Relaxed structures from a DFT study of Hf on W's site in free-standing monolayer 2H-WS2

They can include metastable forms and reference structures, such as a clean host or a free molecule. Learned potentials proposed many of the starting structures, and made any amorphous part.

A slab (HfS72W35, charge +2), relaxed in r2SCAN+rVV10:
108
Lattice="19.0199 0 0 -9.5099 16.4717 0 0 0 19" pbc="T T F"
S 6.35 1.836 7.936
S 9.509 1.829 7.931
S 12.668 1.836 7.935
S 0 1.95 7.944
S -1.603 4.646 7.927
S 1.602 4.646 7.928
S 4.763 4.576 7.938
S 7.924 4.578 7.936
S 11.095 4.578 7.936
S 14.256 4.576 7.937
S -3.174 7.34 7.933
S -0.001 7.344 7.933
S 3.173 7.34 7.933
S 6.346 7.322 7.933
S 9.509 7.314 7.933
S 12.673 7.322 7.933
S -4.743 10.052 7.93
S -1.585 10.071 7.931
S 1.583 10.071 7.931
S 4.742 10.052 7.93
S 7.918 10.057 7.936
S 11.1 10.057 7.936
S -6.31 12.774 7.942
S -3.147 12.799 7.931
S -0.001 12.803 7.93
S 3.145 12.799 7.931
S 6.309 12.774 7.942
S 9.51 12.794 7.942
S -7.816 15.507 7.933
S -4.694 15.533 7.932
S 4.692 15.533 7.931
S 7.815 15.506 7.933
S -1.573 15.553 7.934
S 1.571 15.553 7.933
S 3.158 1.833 7.954
S 15.861 1.833 7.953
W 6.365 0.006 9.5
W 9.509 0 9.5
W 12.654 0.006 9.5
W 4.751 2.738 9.5
W 7.934 2.747 9.5
W 11.085 2.747 9.5
W 14.267 2.738 9.5
W -1.596 2.848 9.499
W 1.595 2.848 9.5
W -0.001 5.521 9.5
W 3.189 5.517 9.5
W 6.341 5.498 9.501
W 9.509 5.488 9.5
W 12.678 5.498 9.5
W 15.83 5.517 9.5
W 4.757 8.234 9.5
W 7.929 8.231 9.5
W 11.089 8.232 9.5
W 14.262 8.234 9.5
W -1.586 8.252 9.5
W 1.584 8.252 9.5
W -6.32 10.953 9.5
W -3.166 10.976 9.5
W -0.001 10.978 9.5
W 3.164 10.976 9.5
W 6.318 10.953 9.5
W 9.509 10.97 9.5
W -7.897 13.688 9.5
W -4.723 13.705 9.5
W -1.572 13.72 9.5
W 1.57 13.72 9.5
W 4.722 13.705 9.5
W 7.896 13.687 9.5
W -6.257 16.433 9.5
W 6.255 16.433 9.499
Hf 9.509 16.451 9.5
S 3.157 1.832 11.046
S 15.861 1.833 11.046
S 6.35 1.836 11.065
S 9.509 1.829 11.069
S 12.668 1.835 11.064
S 0 1.949 11.055
S -1.603 4.645 11.072
S 1.601 4.645 11.073
S 4.763 4.576 11.063
S 7.924 4.578 11.065
S 11.095 4.578 11.065
S 14.256 4.576 11.062
S -3.174 7.34 11.068
S -0.001 7.344 11.067
S 3.173 7.34 11.068
S 6.346 7.322 11.068
S 9.509 7.314 11.067
S 12.673 7.322 11.067
S -4.744 10.052 11.071
S -1.585 10.071 11.069
S 1.583 10.071 11.069
S 4.742 10.052 11.071
S 7.918 10.057 11.064
S 11.1 10.057 11.064
S -6.31 12.775 11.058
S -3.147 12.799 11.07
S -0.001 12.803 11.07
S 3.146 12.799 11.069
S 6.309 12.775 11.058
S 9.509 12.794 11.057
S -7.817 15.507 11.067
S -4.694 15.533 11.068
S 4.692 15.533 11.067
S 7.814 15.506 11.066
S -1.573 15.553 11.067
S 1.571 15.553 11.066

A slab (HfS72W35, charge +2, net moment 2 μB), relaxed in r2SCAN+rVV10:
108
Lattice="19.0199 0 0 -9.5099 16.4717 0 0 0 19" pbc="T T F"
S 3.171 1.829 7.95
S 6.351 1.835 7.936
S 9.511 1.833 7.932
S 12.672 1.835 7.936
S 0.001 1.95 7.936
S -1.599 4.638 7.932
S 1.602 4.636 7.931
S 4.765 4.581 7.936
S 7.929 4.578 7.935
S 11.094 4.577 7.935
S 14.257 4.581 7.936
S -3.173 7.338 7.932
S 0.001 7.346 7.932
S 3.176 7.337 7.932
S 6.344 7.32 7.932
S 9.511 7.318 7.935
S 12.679 7.32 7.932
S -4.742 10.054 7.932
S -1.579 10.069 7.931
S 1.582 10.069 7.931
S 4.744 10.054 7.932
S 7.926 10.057 7.936
S 11.097 10.056 7.936
S -6.293 12.768 7.931
S -3.147 12.799 7.933
S 0.001 12.806 7.931
S 3.15 12.799 7.932
S 6.297 12.768 7.931
S 9.512 12.812 7.95
S -7.818 15.496 7.933
S -4.694 15.539 7.931
S 4.695 15.539 7.932
S 7.823 15.497 7.936
S -1.568 15.553 7.932
S 1.57 15.553 7.933
S 15.853 1.829 7.951
W 6.37 0.002 9.5
W 9.511 0.003 9.5
W 12.651 0.004 9.5
W 4.757 2.746 9.499
W 7.933 2.747 9.5
W 11.089 2.746 9.5
W 14.269 2.744 9.499
W -1.596 2.831 9.499
W 1.598 2.828 9.499
W 0.002 5.524 9.499
W 3.188 5.516 9.5
W 6.345 5.496 9.5
W 9.511 5.491 9.5
W 12.677 5.497 9.5
W 15.833 5.515 9.5
W -4.756 8.235 9.5
W 1.588 8.249 9.5
W 4.759 8.235 9.5
W 7.924 8.231 9.5
W 11.098 8.229 9.5
W -1.585 8.25 9.5
W -6.326 10.956 9.5
W -3.158 10.973 9.5
W 0.002 10.981 9.5
W 3.161 10.974 9.5
W 6.328 10.955 9.5
W 9.511 10.981 9.499
W -7.858 13.672 9.499
W -4.725 13.71 9.499
W -1.571 13.722 9.5
W 1.574 13.721 9.5
W 4.728 13.709 9.5
W 7.86 13.676 9.499
W -6.259 16.443 9.499
W 6.262 16.44 9.499
Hf -9.503 16.469 9.497
S 3.171 1.829 11.048
S 15.854 1.829 11.047
S 9.512 12.813 11.048
S 6.35 1.835 11.063
S 9.511 1.833 11.068
S 12.673 1.835 11.063
S 0.001 1.949 11.061
S -1.598 4.637 11.066
S 1.602 4.635 11.067
S 4.764 4.581 11.063
S 7.929 4.577 11.065
S 11.094 4.577 11.064
S 14.258 4.581 11.063
S -3.173 7.337 11.067
S 0.001 7.345 11.067
S 3.176 7.337 11.068
S 6.344 7.32 11.068
S 9.511 7.318 11.065
S 12.679 7.32 11.068
S -4.742 10.055 11.068
S -1.579 10.069 11.069
S 1.582 10.069 11.069
S 4.745 10.054 11.068
S 7.926 10.057 11.063
S 11.097 10.056 11.063
S -6.294 12.769 11.067
S -3.148 12.8 11.067
S 0.001 12.806 11.069
S 3.15 12.799 11.067
S 6.297 12.769 11.067
S -7.82 15.497 11.064
S -4.695 15.54 11.067
S 4.696 15.539 11.067
S 7.824 15.498 11.061
S -1.568 15.553 11.068
S 1.57 15.553 11.067

A slab (HfS72W35), relaxed in r2SCAN+rVV10:
108
Lattice="19.0199 0 0 -9.5099 16.4717 0 0 0 19" pbc="T T F"
S 3.179 1.834 7.944
S 6.349 1.833 7.938
S 9.511 1.833 7.936
S 12.675 1.833 7.937
S -0.001 1.947 7.929
S -1.596 4.631 7.935
S 1.6 4.621 7.938
S 4.762 4.581 7.938
S 7.929 4.577 7.936
S 11.095 4.577 7.937
S 14.261 4.58 7.937
S -3.172 7.336 7.934
S 0.002 7.343 7.933
S 3.174 7.335 7.932
S 6.343 7.319 7.936
S 9.511 7.319 7.937
S 12.679 7.32 7.935
S -4.743 10.056 7.934
S -1.58 10.068 7.933
S 1.583 10.068 7.933
S 4.745 10.055 7.934
S 7.926 10.06 7.938
S 11.097 10.06 7.938
S -6.296 12.773 7.935
S -3.149 12.801 7.933
S 0.001 12.807 7.933
S 3.151 12.8 7.933
S 6.299 12.772 7.934
S -7.824 15.497 7.931
S -4.707 15.547 7.938
S 4.7 15.54 7.934
S 7.827 15.499 7.938
S -1.57 15.553 7.932
S 1.571 15.552 7.933
S 15.854 1.829 7.952
S 9.512 12.815 7.952
Hf 0.013 0.008 9.5
W 9.51 0 9.5
W 12.652 -0.001 9.5
W 4.761 2.748 9.5
W 7.93 2.749 9.5
W 11.094 2.747 9.5
W 14.266 2.746 9.5
W -1.593 2.82 9.5
W 1.606 2.799 9.5
W -3.182 5.515 9.5
W 0.003 5.524 9.5
W 3.183 5.517 9.5
W 6.346 5.492 9.5
W 9.511 5.491 9.5
W 12.678 5.493 9.5
W -4.754 8.236 9.5
W -1.584 8.247 9.5
W 1.588 8.246 9.5
W 4.755 8.235 9.5
W 7.926 8.233 9.5
W 11.097 8.232 9.5
W -6.325 10.959 9.5
W -3.159 10.976 9.5
W 0.001 10.981 9.5
W 3.162 10.975 9.5
W 6.326 10.957 9.5
W 9.512 10.98 9.5
W -7.863 13.68 9.5
W -4.723 13.711 9.5
W -1.574 13.723 9.5
W 1.576 13.722 9.5
W 4.726 13.709 9.5
W 7.865 13.679 9.5
W 6.269 16.443 9.5
W -6.282 16.463 9.5
W -3.14 16.47 9.5
S 15.854 1.829 11.048
S 9.512 12.814 11.049
S 3.179 1.835 11.056
S 6.35 1.833 11.062
S 9.511 1.833 11.064
S 12.675 1.833 11.062
S -0.001 1.947 11.071
S -1.596 4.632 11.065
S 1.6 4.621 11.062
S 4.762 4.581 11.062
S 7.929 4.577 11.064
S 11.095 4.577 11.063
S 14.261 4.58 11.062
S -3.172 7.336 11.066
S 0.002 7.343 11.066
S 3.174 7.335 11.068
S 6.343 7.319 11.064
S 9.511 7.319 11.063
S 12.679 7.32 11.064
S -4.742 10.056 11.066
S -1.58 10.068 11.066
S 1.582 10.068 11.066
S 4.744 10.055 11.066
S 7.926 10.06 11.062
S 11.097 10.06 11.062
S -6.295 12.773 11.066
S -3.149 12.801 11.066
S 0.001 12.807 11.066
S 3.151 12.8 11.066
S 6.298 12.772 11.066
S -7.824 15.496 11.069
S -4.706 15.546 11.062
S 4.7 15.54 11.066
S 7.826 15.499 11.063
S -1.57 15.553 11.067
S 1.57 15.552 11.066

A slab (HfS72W35, net moment 2 μB), relaxed in r2SCAN+rVV10:
108
Lattice="19.0199 0 0 -9.5099 16.4717 0 0 0 19" pbc="T T F"
S 3.183 1.836 7.939
S 6.349 1.831 7.938
S 9.51 1.832 7.936
S 12.676 1.834 7.938
S -0.007 1.938 7.919
S -1.593 4.626 7.931
S 1.599 4.609 7.939
S 4.761 4.582 7.938
S 7.929 4.577 7.936
S 11.094 4.576 7.937
S 14.26 4.581 7.936
S -3.171 7.333 7.935
S 0.002 7.338 7.933
S 3.173 7.332 7.933
S 6.342 7.319 7.936
S 9.511 7.32 7.938
S 12.681 7.321 7.936
S -4.744 10.058 7.935
S -1.58 10.068 7.933
S 1.582 10.066 7.934
S 4.745 10.056 7.935
S 7.927 10.06 7.938
S 11.097 10.059 7.936
S -6.298 12.777 7.93
S -3.153 12.803 7.934
S 0 12.808 7.934
S 3.154 12.802 7.935
S 6.3 12.774 7.927
S -7.833 15.495 7.918
S 4.704 15.54 7.927
S 7.833 15.502 7.928
S -4.718 15.551 7.939
S -1.573 15.553 7.933
S 1.572 15.553 7.934
S 15.852 1.826 7.953
S 9.508 12.817 7.955
Hf 0.018 0.008 9.5
W 3.215 0.004 9.5
W 9.509 0 9.5
W 4.762 2.75 9.5
W 7.929 2.749 9.5
W 11.092 2.746 9.5
W -1.588 2.82 9.5
W 1.609 2.78 9.5
W 14.265 2.75 9.5
W -3.18 5.509 9.5
W 0.001 5.519 9.5
W 3.181 5.513 9.5
W 6.346 5.492 9.5
W 9.511 5.491 9.5
W 12.679 5.493 9.5
W -4.754 8.236 9.5
W -1.583 8.246 9.5
W 1.587 8.243 9.5
W 4.755 8.234 9.5
W 7.924 8.233 9.5
W 11.098 8.233 9.5
W -6.328 10.962 9.5
W -3.159 10.977 9.5
W 0.001 10.981 9.5
W 3.162 10.974 9.5
W 6.327 10.962 9.5
W 9.514 10.978 9.5
W -7.858 13.684 9.5
W -4.73 13.712 9.5
W -1.577 13.724 9.5
W 1.575 13.722 9.5
W 4.734 13.713 9.5
W 7.857 13.674 9.5
W 6.262 16.442 9.5
W -3.144 16.468 9.5
W 3.147 16.469 9.5
S 15.852 1.826 11.046
S 9.508 12.817 11.046
S 3.183 1.836 11.061
S 6.349 1.831 11.062
S 9.51 1.832 11.064
S 12.676 1.834 11.062
S -0.007 1.938 11.081
S -1.594 4.626 11.069
S 1.599 4.609 11.061
S 4.761 4.582 11.063
S 7.929 4.577 11.065
S 11.094 4.576 11.063
S 14.261 4.581 11.064
S -3.171 7.333 11.065
S 0.002 7.338 11.067
S 3.173 7.332 11.068
S 6.342 7.319 11.065
S 9.511 7.32 11.063
S 12.681 7.321 11.065
S -4.744 10.058 11.065
S -1.579 10.068 11.067
S 1.582 10.066 11.066
S 4.745 10.056 11.066
S 7.927 10.06 11.062
S 11.097 10.059 11.064
S -6.298 12.777 11.07
S -3.153 12.803 11.066
S 0 12.808 11.066
S 3.154 12.802 11.065
S 6.3 12.774 11.073
S -7.834 15.495 11.082
S 4.704 15.54 11.072
S 7.833 15.503 11.072
S -4.718 15.551 11.061
S -1.573 15.553 11.068
S 1.572 15.553 11.066

A slab (HfS72W35, charge +1, net moment 1 μB), relaxed in r2SCAN+rVV10:
108
Lattice="19.0199 0 0 -9.5099 16.4717 0 0 0 19" pbc="T T F"
S 3.173 1.825 7.949
S 6.35 1.834 7.938
S 9.514 1.832 7.937
S 12.673 1.832 7.939
S 0.004 1.945 7.93
S -1.598 4.63 7.934
S 1.6 4.632 7.93
S 4.765 4.581 7.936
S 7.93 4.575 7.938
S 11.094 4.576 7.939
S 14.26 4.58 7.939
S -3.173 7.336 7.935
S 0.002 7.344 7.934
S 3.176 7.335 7.934
S 6.344 7.319 7.936
S 9.513 7.317 7.939
S 12.68 7.317 7.937
S -4.741 10.054 7.936
S -1.579 10.067 7.935
S 1.582 10.068 7.935
S 4.746 10.055 7.936
S 7.925 10.055 7.938
S 11.096 10.055 7.94
S -6.295 12.768 7.931
S -3.149 12.799 7.937
S 0.003 12.806 7.936
S 3.151 12.798 7.936
S 6.299 12.77 7.933
S -7.82 15.496 7.929
S -4.694 15.538 7.93
S 4.701 15.54 7.936
S 7.826 15.495 7.932
S -1.567 15.551 7.936
S 1.571 15.552 7.936
S 15.849 1.83 7.951
S 9.515 12.81 7.952
W 6.369 -0.001 9.501
W 9.511 0.001 9.503
W 12.653 -0.001 9.503
W 4.759 2.747 9.499
W 7.933 2.745 9.502
W 11.093 2.746 9.504
W 14.264 2.746 9.502
W -1.597 2.819 9.499
W 1.598 2.824 9.497
W -3.183 5.514 9.502
W 0.003 5.522 9.5
W 3.187 5.511 9.499
W 6.346 5.493 9.501
W 9.511 5.49 9.503
W 12.678 5.492 9.503
W -4.756 8.234 9.503
W -1.584 8.245 9.503
W 1.589 8.247 9.502
W 4.758 8.234 9.502
W 7.926 8.229 9.503
W 11.099 8.229 9.503
W -6.325 10.956 9.502
W -3.158 10.972 9.503
W 0.001 10.98 9.503
W 3.162 10.972 9.503
W 6.33 10.956 9.502
W 9.51 10.977 9.502
W -7.858 13.669 9.5
W -4.728 13.711 9.501
W -1.572 13.721 9.503
W 1.577 13.721 9.504
W 4.729 13.708 9.503
W 7.863 13.676 9.501
W -6.257 16.442 9.498
W 6.27 16.445 9.501
Hf -9.502 16.467 9.498
S 3.172 1.825 11.046
S 9.516 12.811 11.05
S 6.348 1.834 11.063
S 9.512 1.832 11.069
S 12.674 1.832 11.067
S 15.851 1.83 11.051
S 0.005 1.944 11.065
S -1.596 4.629 11.066
S 1.6 4.63 11.068
S 4.764 4.58 11.064
S 7.929 4.575 11.066
S 11.094 4.576 11.068
S 14.261 4.58 11.066
S -3.172 7.335 11.07
S 0.003 7.342 11.068
S 3.176 7.332 11.068
S 6.343 7.318 11.068
S 9.512 7.317 11.067
S 12.68 7.317 11.07
S -4.742 10.054 11.07
S -1.579 10.066 11.071
S 1.582 10.067 11.071
S 4.747 10.054 11.069
S 7.926 10.055 11.066
S 11.096 10.057 11.065
S -6.296 12.77 11.071
S -3.151 12.8 11.068
S 0.002 12.806 11.071
S 3.153 12.798 11.07
S 6.3 12.771 11.07
S -7.821 15.497 11.068
S -4.696 15.54 11.07
S 4.703 15.54 11.068
S 7.829 15.497 11.068
S -1.569 15.552 11.07
S 1.571 15.552 11.071

A slab (HfS72W35, charge +1, net moment 3 μB), relaxed in r2SCAN+rVV10:
108
Lattice="19.0199 0 0 -9.5099 16.4717 0 0 0 19" pbc="T T F"
S 6.348 1.834 7.935
S 9.51 1.832 7.931
S 12.673 1.834 7.934
S 0.001 1.94 7.922
S -1.597 4.626 7.927
S 1.598 4.626 7.927
S 4.762 4.58 7.935
S 7.927 4.576 7.934
S 11.093 4.576 7.934
S 14.258 4.58 7.934
S -3.173 7.333 7.932
S 0 7.339 7.933
S 3.174 7.333 7.932
S 6.342 7.319 7.931
S 9.51 7.318 7.934
S 12.678 7.319 7.931
S -4.745 10.056 7.931
S -1.581 10.068 7.93
S 1.582 10.068 7.93
S 4.746 10.056 7.932
S 7.925 10.057 7.934
S 11.096 10.057 7.934
S -6.302 12.775 7.926
S -3.154 12.802 7.933
S 0 12.807 7.93
S 3.155 12.802 7.933
S 6.303 12.775 7.926
S 9.511 12.813 7.95
S -7.829 15.502 7.922
S -4.704 15.541 7.926
S 4.706 15.542 7.926
S 7.831 15.502 7.922
S -1.572 15.553 7.932
S 1.573 15.553 7.932
S 3.169 1.829 7.95
S 15.852 1.829 7.95
Hf 0.001 0 9.5
W 6.363 0 9.499
W 9.511 0.002 9.498
W 12.658 0 9.498
W 4.76 2.747 9.499
W 7.931 2.745 9.498
W 11.09 2.746 9.497
W 14.261 2.747 9.498
W -1.598 2.825 9.499
W 1.599 2.825 9.5
W -3.182 5.51 9.498
W 0 5.515 9.499
W 3.182 5.51 9.499
W 6.344 5.495 9.498
W 9.51 5.49 9.497
W 12.677 5.495 9.497
W -1.587 8.246 9.498
W 1.587 8.246 9.498
W 4.758 8.234 9.498
W 7.923 8.23 9.497
W 11.097 8.23 9.497
W 14.263 8.234 9.497
W -6.329 10.961 9.498
W -3.161 10.974 9.498
W 0.001 10.981 9.498
W 3.162 10.974 9.498
W 6.33 10.961 9.498
W 9.51 10.976 9.498
W -7.862 13.675 9.499
W -4.734 13.714 9.498
W -1.574 13.722 9.498
W 1.575 13.722 9.498
W 4.734 13.714 9.498
W 7.863 13.675 9.5
W -6.264 16.443 9.5
W 6.265 16.443 9.5
S 3.17 1.83 11.048
S 15.851 1.83 11.048
S 9.51 12.812 11.048
S 6.349 1.834 11.062
S 9.511 1.832 11.064
S 12.672 1.834 11.062
S 0 1.94 11.078
S -1.597 4.627 11.071
S 1.598 4.627 11.071
S 4.763 4.58 11.062
S 7.928 4.576 11.061
S 11.093 4.576 11.061
S 14.257 4.58 11.062
S -3.174 7.334 11.064
S 0 7.339 11.064
S 3.174 7.333 11.064
S 6.342 7.319 11.064
S 9.51 7.318 11.061
S 12.678 7.319 11.064
S -4.745 10.056 11.064
S -1.581 10.068 11.066
S 1.582 10.068 11.066
S 4.746 10.056 11.064
S 7.925 10.057 11.062
S 11.096 10.057 11.061
S -6.301 12.775 11.071
S -3.153 12.801 11.063
S 0.001 12.807 11.066
S 3.154 12.801 11.063
S 6.302 12.774 11.071
S -7.828 15.501 11.078
S -4.703 15.541 11.071
S 4.704 15.541 11.071
S 7.831 15.501 11.078
S -1.571 15.553 11.064
S 1.573 15.553 11.064

A slab (HfS72W35, charge +1, net moment 1 μB), relaxed in HSE06:
108
Lattice="18.9535 0 0 -9.4768 16.4142 0 0 0 19" pbc="T T F"
S 6.327 1.829 7.941
S 9.478 1.827 7.938
S 12.627 1.827 7.94
S 0.002 1.948 7.933
S -1.594 4.619 7.935
S 1.593 4.62 7.932
S 4.747 4.566 7.94
S 7.901 4.56 7.941
S 11.053 4.561 7.941
S 14.208 4.566 7.941
S -3.164 7.311 7.938
S 0.001 7.319 7.938
S 3.163 7.309 7.938
S 6.32 7.294 7.939
S 9.478 7.292 7.941
S 12.634 7.293 7.939
S -4.727 10.019 7.938
S -1.575 10.032 7.937
S 1.575 10.033 7.937
S 4.728 10.02 7.938
S 7.896 10.02 7.94
S 11.056 10.021 7.942
S -6.271 12.723 7.931
S 6.273 12.724 7.932
S -3.139 12.755 7.94
S 0.001 12.762 7.937
S 3.139 12.754 7.938
S -7.786 15.438 7.931
S 7.791 15.438 7.932
S -4.676 15.483 7.93
S -1.563 15.498 7.938
S 1.564 15.499 7.938
S 4.68 15.485 7.935
S 3.161 1.819 7.958
S 15.793 1.825 7.956
S 9.482 12.766 7.958
W 6.345 -0.001 9.5
W 9.477 0.003 9.5
W 12.607 0 9.5
W 4.743 2.741 9.5
W 7.904 2.737 9.5
W 11.052 2.738 9.5
W 14.21 2.738 9.5
W -1.595 2.822 9.499
W 1.592 2.826 9.499
W -3.173 5.496 9.5
W 0.001 5.504 9.5
W 3.174 5.493 9.5
W 6.322 5.475 9.5
W 9.476 5.471 9.501
W 12.632 5.474 9.5
W -1.581 8.218 9.5
W 1.582 8.219 9.5
W 4.74 8.206 9.5
W 7.896 8.202 9.5
W 11.058 8.201 9.501
W 14.212 8.206 9.5
W -6.304 10.92 9.5
W -3.149 10.934 9.5
W 0 10.943 9.5
W 3.149 10.935 9.5
W 6.306 10.919 9.5
W 9.475 10.936 9.5
W -7.823 13.613 9.5
W 7.825 13.623 9.499
W -4.712 13.664 9.5
W -1.567 13.674 9.5
W 1.569 13.674 9.5
W 4.711 13.661 9.5
Hf -9.468 16.41 9.499
W -6.224 16.382 9.5
W 6.236 16.384 9.499
S 3.161 1.819 11.041
S 15.794 1.824 11.042
S 9.481 12.767 11.042
S 6.326 1.829 11.058
S 9.478 1.827 11.062
S 12.627 1.827 11.059
S 0.002 1.948 11.066
S -1.593 4.618 11.064
S 1.593 4.619 11.067
S 4.747 4.566 11.06
S 7.9 4.56 11.06
S 11.053 4.561 11.06
S 14.208 4.565 11.059
S -3.164 7.31 11.063
S 0.001 7.318 11.062
S 3.163 7.309 11.062
S 6.32 7.294 11.062
S 9.477 7.292 11.06
S 12.634 7.293 11.062
S -4.727 10.019 11.063
S -1.575 10.032 11.064
S 1.576 10.033 11.064
S 4.729 10.02 11.062
S 7.896 10.02 11.06
S 11.056 10.021 11.059
S -6.271 12.723 11.069
S 6.273 12.725 11.067
S -3.139 12.755 11.061
S 0.001 12.762 11.064
S 3.139 12.754 11.062
S -7.786 15.438 11.068
S 7.791 15.439 11.066
S -4.677 15.483 11.07
S -1.563 15.499 11.062
S 1.564 15.499 11.062
S 4.681 15.485 11.064

A slab (HfS72W35, charge +1, net moment 3 μB), relaxed in HSE06:
108
Lattice="18.9535 0 0 -9.4768 16.4142 0 0 0 19" pbc="T T F"
S 6.327 1.828 7.94
S 9.477 1.826 7.937
S 12.628 1.828 7.939
S 0.001 1.944 7.926
S -1.592 4.616 7.929
S 1.593 4.616 7.929
S 4.747 4.565 7.94
S 7.9 4.561 7.94
S 11.054 4.561 7.94
S 14.208 4.565 7.94
S -3.163 7.308 7.938
S 0.001 7.315 7.939
S 3.164 7.308 7.938
S 6.32 7.294 7.937
S 9.477 7.292 7.94
S 12.634 7.294 7.937
S -4.728 10.021 7.938
S -1.575 10.033 7.936
S 1.577 10.033 7.936
S 4.73 10.021 7.938
S 7.897 10.021 7.94
S 11.057 10.021 7.94
S -6.275 12.727 7.929
S 6.276 12.727 7.929
S -3.141 12.757 7.939
S 0.001 12.762 7.936
S 3.142 12.757 7.939
S -7.793 15.442 7.926
S 7.794 15.442 7.925
S -4.682 15.485 7.929
S -1.565 15.499 7.938
S 1.566 15.499 7.938
S 4.684 15.485 7.928
S 3.159 1.823 7.959
S 15.796 1.823 7.958
S 9.478 12.767 7.958
Hf 0.001 0 9.5
W 6.342 0 9.5
W 9.477 0.003 9.499
W 12.613 0 9.499
W 4.746 2.74 9.5
W 7.904 2.737 9.499
W 11.051 2.737 9.499
W 14.209 2.74 9.499
W -1.594 2.828 9.5
W 1.595 2.828 9.5
W -3.17 5.491 9.499
W 0.001 5.497 9.5
W 3.171 5.491 9.5
W 6.322 5.476 9.499
W 9.477 5.471 9.499
W 12.633 5.476 9.499
W -1.581 8.219 9.499
W 1.582 8.219 9.499
W 4.742 8.206 9.499
W 7.896 8.202 9.499
W 11.059 8.202 9.499
W 14.213 8.205 9.499
W -6.306 10.923 9.499
W -3.149 10.935 9.499
W 0.001 10.943 9.499
W 3.151 10.935 9.499
W 6.307 10.923 9.499
W 9.477 10.934 9.499
W -7.824 13.62 9.5
W 7.826 13.62 9.5
W -4.715 13.666 9.5
W -1.568 13.675 9.499
W 1.569 13.675 9.499
W 4.717 13.666 9.499
W -6.23 16.381 9.5
W 6.232 16.381 9.499
S 3.159 1.823 11.041
S 15.796 1.823 11.04
S 9.477 12.767 11.041
S 6.327 1.828 11.059
S 9.477 1.826 11.061
S 12.628 1.828 11.058
S 0.001 1.944 11.074
S -1.592 4.616 11.07
S 1.593 4.616 11.07
S 4.747 4.565 11.059
S 7.901 4.561 11.058
S 11.054 4.561 11.058
S 14.208 4.565 11.059
S -3.163 7.309 11.061
S 0.001 7.315 11.06
S 3.164 7.309 11.061
S 6.321 7.294 11.062
S 9.477 7.292 11.058
S 12.634 7.294 11.061
S -4.728 10.02 11.061
S -1.575 10.033 11.063
S 1.577 10.033 11.063
S 4.73 10.021 11.061
S 7.897 10.021 11.059
S 11.057 10.021 11.059
S -6.274 12.727 11.07
S 6.276 12.727 11.07
S -3.141 12.756 11.06
S 0.001 12.762 11.063
S 3.142 12.757 11.06
S -7.793 15.442 11.075
S 7.794 15.442 11.074
S -4.682 15.485 11.071
S -1.565 15.499 11.061
S 1.567 15.5 11.06
S 4.684 15.485 11.07

A slab (HfS72W35, charge +1, net moment 1 μB), relaxed in HSE06:
108
Lattice="18.9535 0 0 -9.4768 16.4142 0 0 0 19" pbc="T T F"
S 6.327 1.827 7.94
S 9.477 1.825 7.938
S 12.626 1.827 7.939
S 0.001 1.95 7.932
S -1.593 4.62 7.93
S 1.594 4.62 7.931
S 4.747 4.563 7.942
S 7.9 4.561 7.94
S 11.054 4.561 7.94
S 14.207 4.564 7.941
S -3.163 7.309 7.937
S 0.001 7.316 7.939
S 3.164 7.309 7.938
S 6.321 7.293 7.938
S 9.477 7.291 7.94
S 12.633 7.294 7.938
S -4.727 10.018 7.937
S -1.575 10.032 7.936
S 1.577 10.032 7.936
S 4.728 10.018 7.937
S 7.897 10.021 7.94
S 11.058 10.021 7.941
S -6.273 12.724 7.935
S 6.275 12.724 7.934
S -3.138 12.755 7.938
S 0.001 12.761 7.936
S 3.139 12.754 7.937
S -7.788 15.441 7.935
S 7.791 15.441 7.933
S -4.679 15.483 7.933
S -1.565 15.498 7.938
S 1.565 15.498 7.937
S 4.681 15.483 7.931
S 3.156 1.825 7.96
S 15.798 1.826 7.958
S 9.478 12.765 7.957
Hf 0.001 0.008 9.5
W 6.345 0 9.5
W 9.477 0.001 9.499
W 12.61 0.001 9.499
W 4.745 2.737 9.501
W 7.903 2.737 9.5
W 11.052 2.737 9.499
W 14.209 2.736 9.499
W -1.598 2.831 9.5
W 1.598 2.831 9.501
W -3.171 5.494 9.499
W 0.001 5.499 9.5
W 3.172 5.493 9.5
W 6.323 5.475 9.5
W 9.477 5.47 9.499
W 12.632 5.476 9.499
W -1.581 8.218 9.5
W 1.583 8.218 9.5
W 4.742 8.204 9.5
W 7.898 8.201 9.5
W 11.057 8.201 9.5
W 14.213 8.204 9.499
W -6.303 10.917 9.5
W -3.149 10.935 9.5
W 0.001 10.941 9.5
W 3.151 10.935 9.499
W 6.305 10.917 9.5
W 9.477 10.936 9.5
W -7.829 13.621 9.501
W 7.831 13.622 9.5
W -4.709 13.663 9.5
W -1.567 13.673 9.5
W 1.569 13.673 9.499
W 4.711 13.663 9.499
W -6.232 16.378 9.501
W 6.235 16.379 9.499
S 3.156 1.826 11.042
S 15.798 1.826 11.04
S 9.477 12.765 11.043
S 6.328 1.827 11.06
S 9.478 1.825 11.061
S 12.627 1.827 11.059
S 0 1.949 11.069
S -1.594 4.62 11.069
S 1.594 4.62 11.07
S 4.748 4.563 11.059
S 7.9 4.561 11.059
S 11.055 4.561 11.058
S 14.207 4.563 11.058
S -3.163 7.309 11.062
S 0.001 7.316 11.06
S 3.164 7.309 11.062
S 6.322 7.294 11.062
S 9.477 7.291 11.059
S 12.633 7.293 11.061
S -4.727 10.018 11.062
S -1.575 10.032 11.063
S 1.577 10.032 11.063
S 4.728 10.018 11.062
S 7.896 10.021 11.059
S 11.058 10.021 11.059
S -6.273 12.724 11.066
S 6.274 12.724 11.065
S -3.137 12.754 11.062
S 0.001 12.761 11.063
S 3.139 12.755 11.061
S -7.789 15.441 11.067
S 7.79 15.441 11.065
S -4.678 15.483 11.069
S -1.564 15.498 11.062
S 1.566 15.498 11.061
S 4.681 15.484 11.067
